Relaxed structures: Fm-3m CaSe(100) on Pnma SrSnO3(010)

2 cells of CaSe(100) on 1 of SrSnO3(010), with [010] along [001]; the film is strained by −3.4% and −3.4% in the plane and +1.2% along its normal. The learned potential PET-MAD placed the film on the substrate, for up to three pairs of terminations. DFT then relaxed up to 6 Å on each side of the interface, with the rest of the substrate held and the rest of the film rigid, and the same atoms of each slab alone.

The interface (14 Ca, 30 O, 14 Se, 10 Sn and 10 Sr atoms), relaxed in r2SCAN+rVV10:
78
Lattice="5.7181 0 0 0 5.7189 0 0 0 51.84" pbc="T T F"
O 0.296 0.087 6.565
O 2.564 2.946 6.566
Sr 0.093 2.667 6.74
Sr 2.773 5.524 6.741
O 4.036 1.17 8.365
O 4.541 4.031 8.361
Sn 2.87 2.846 8.579
Sn 5.71 5.705 8.578
O 1.186 1.665 8.858
O 1.673 4.523 8.856
Sr 2.837 0.162 10.636
O 3.232 2.777 10.608
Sr 0.024 3.024 10.635
O 5.347 5.635 10.607
O 1.242 1.615 12.347
O 1.617 4.475 12.347
Sn 0 0 12.629
Sn 2.859 2.859 12.629
O 4.101 1.244 12.911
O 4.476 4.103 12.911
O 0.38 0.071 14.649
Sr 5.689 2.712 14.649
O 2.479 2.93 14.649
Sr 2.888 5.571 14.649
O 4.101 1.244 16.388
O 4.476 4.103 16.388
Sn 0 0 16.67
Sn 2.859 2.859 16.67
O 1.242 1.615 16.952
O 1.617 4.475 16.952
Sr 2.83 0.148 18.69
O 3.24 2.789 18.69
Sr 0.029 3.007 18.69
O 5.338 5.648 18.69
O 1.244 1.617 20.444
O 1.615 4.476 20.444
Sn 5.71 0.003 20.705
Sn 2.867 2.862 20.705
O 4.098 1.244 20.97
O 4.479 4.104 20.97
O 0.312 0.067 22.729
Sr 5.71 2.722 22.72
O 2.547 2.926 22.73
Sr 2.867 5.582 22.72
O 3.979 1.123 24.605
O 4.598 3.982 24.605
Sn 2.848 2.855 24.756
Sn 0.011 5.715 24.756
O 1.087 1.773 24.901
O 1.772 4.632 24.901
Ca 2.8 0.02 26.745
Ca 0.06 2.879 26.744
Se 5.642 0.006 27.371
Se 2.935 2.866 27.371
Se 0.009 2.856 30.194
Se 2.851 5.716 30.194
Ca 2.865 2.856 30.315
Ca 5.713 5.715 30.315
Ca 0.001 2.857 33.237
Se 2.86 2.857 33.237
Se 0.001 5.716 33.237
Ca 2.86 5.716 33.237
Se 0.001 2.857 36.232
Ca 2.86 2.857 36.232
Ca 0.001 5.716 36.232
Se 2.86 5.716 36.232
Ca 0.001 2.857 39.227
Se 2.86 2.857 39.227
Se 0.001 5.716 39.227
Ca 2.86 5.716 39.227
Ca 0.004 0 42.233
Se 2.862 0 42.193
Se 0.003 2.859 42.193
Ca 2.864 2.859 42.233
Ca 2.863 0.001 45.119
Ca 0.004 2.86 45.119
Se 0.004 0.001 45.247
Se 2.864 2.86 45.247

The strained slab of Fm-3m CaSe(100) alone (14 Ca and 14 Se atoms), relaxed in r2SCAN+rVV10:
28
Lattice="5.7181 0 0 0 5.7189 0 0 0 32" pbc="T T F"
Se 0.003 0.005 6.989
Se 2.862 2.865 6.989
Ca 2.861 0.005 7.114
Ca 0.002 2.864 7.114
Ca 0.001 0.004 9.994
Se 2.86 0.004 10.039
Se 0.001 2.864 10.039
Ca 2.86 2.863 9.994
Se 0.001 0.003 13.001
Ca 2.86 0.003 13.001
Ca 0.001 2.862 13.001
Se 2.86 2.862 13.001
Ca 0.001 0.003 15.996
Se 2.86 0.003 15.996
Se 0.001 2.862 15.996
Ca 2.86 2.862 15.996
Se 0.001 0.003 18.991
Ca 2.86 0.003 18.991
Ca 0.001 2.862 18.991
Se 2.86 2.862 18.991
Ca 0.004 0.006 21.997
Se 2.862 0.005 21.957
Se 0.003 2.865 21.957
Ca 2.864 2.865 21.997
Ca 2.863 0.006 24.883
Ca 0.004 2.865 24.883
Se 0.004 0.007 25.011
Se 2.864 2.866 25.011

The interface (14 Ca, 30 O, 14 Se, 10 Sn and 10 Sr atoms), relaxed in r2SCAN+rVV10:
78
Lattice="5.7181 0 0 0 5.7189 0 0 0 53.76" pbc="T T F"
O 1.213 1.623 7.401
O 1.645 4.479 7.414
Sn 2.814 2.834 7.653
Sn 0.049 5.696 7.656
O 4.166 1.301 7.855
O 4.414 4.16 7.855
Sr 5.685 2.729 9.577
O 2.499 2.912 9.649
Sr 2.895 5.586 9.578
O 0.363 0.06 9.651
O 4.093 1.233 11.372
O 4.484 4.094 11.368
Sn 5.715 0 11.663
Sn 2.863 2.859 11.663
O 1.242 1.615 11.939
O 1.617 4.475 11.939
Sr 2.83 0.148 13.677
O 3.24 2.789 13.677
Sr 0.029 3.007 13.677
O 5.338 5.648 13.677
O 1.242 1.615 15.415
O 1.617 4.475 15.415
Sn 0 0 15.697
Sn 2.859 2.859 15.697
O 4.101 1.244 15.979
O 4.476 4.103 15.979
O 0.38 0.071 17.718
Sr 5.689 2.712 17.718
O 2.479 2.93 17.718
Sr 2.888 5.571 17.718
O 4.101 1.244 19.456
O 4.476 4.103 19.456
Sn 0 0 19.738
Sn 2.859 2.859 19.738
O 1.242 1.615 20.02
O 1.617 4.475 20.02
Sr 2.839 0.137 21.736
Sr 0.02 2.997 21.736
O 3.216 2.8 21.753
O 5.361 5.659 21.752
O 1.295 1.572 23.521
O 1.564 4.431 23.521
Sn 5.706 0.009 23.788
Sn 2.871 2.868 23.788
O 4.147 1.298 23.961
O 4.43 4.157 23.961
Sr 0.074 2.784 25.541
Sr 2.785 5.644 25.541
O 0.235 0.054 25.832
O 2.624 2.913 25.832
Ca 0.037 0.009 28.228
Ca 2.821 2.869 28.228
Se 2.897 0.013 28.47
Se 5.68 2.872 28.471
Se 0.007 0.011 31.343
Se 2.851 2.87 31.343
Ca 2.865 0.011 31.403
Ca 5.71 2.87 31.403
Se 2.858 0.011 34.357
Ca 5.718 0.011 34.357
Ca 2.858 2.87 34.357
Se 5.718 2.87 34.357
Ca 2.858 0.011 37.352
Se 5.718 0.011 37.352
Se 2.858 2.87 37.352
Ca 5.718 2.87 37.352
Se 2.858 0.011 40.347
Ca 5.718 0.011 40.347
Ca 2.858 2.87 40.347
Se 5.718 2.87 40.347
Se 0.002 0.013 43.313
Se 2.861 2.873 43.313
Ca 2.862 0.013 43.353
Ca 0.003 2.873 43.353
Ca 0.003 0.014 46.239
Ca 2.862 2.873 46.239
Se 2.862 0.014 46.367
Se 0.003 2.874 46.367
